Relaxed structures: Fm-3m PbSe(110) on R3m GeTe(11-20)

1 cell of PbSe(110) on 1 of GeTe(11-20), with [1-10] along [1-10-1]; the film is strained by +1.0% and −3.9% in the plane and +1.0% along its normal. The learned potential PET-MAD placed the film on the substrate, for up to three pairs of terminations. DFT then relaxed up to 6 Å on each side of the interface, with the rest of the substrate held and the rest of the film rigid, and the same atoms of each slab alone.

The strained slab of Fm-3m PbSe(110) alone (11 Pb and 11 Se atoms), relaxed in r2SCAN+rVV10:
22
Lattice="4.3195 0 0 0.281 6.0019 0 0 0 35.84" pbc="T T F"
Se 1.737 0.001 7.031
Pb 1.836 2.861 7.11
Se 4.002 2.969 9.041
Pb 4.169 5.953 8.998
Se 1.73 0.002 11.404
Pb 1.85 2.95 11.438
Se 4.019 2.983 13.525
Pb 4.16 5.984 13.525
Pb 1.859 2.983 15.72
Se 2 5.984 15.72
Se 4.019 2.983 17.915
Pb 4.16 5.984 17.915
Pb 1.859 2.983 20.11
Se 2 5.984 20.11
Se 4.019 2.983 22.305
Pb 4.16 5.984 22.305
Pb 1.86 2.985 24.396
Se 2.001 5.986 24.397
Se 4.02 2.985 26.812
Pb 4.158 5.988 26.842
Pb 1.862 2.997 28.747
Se 2 5.988 28.788
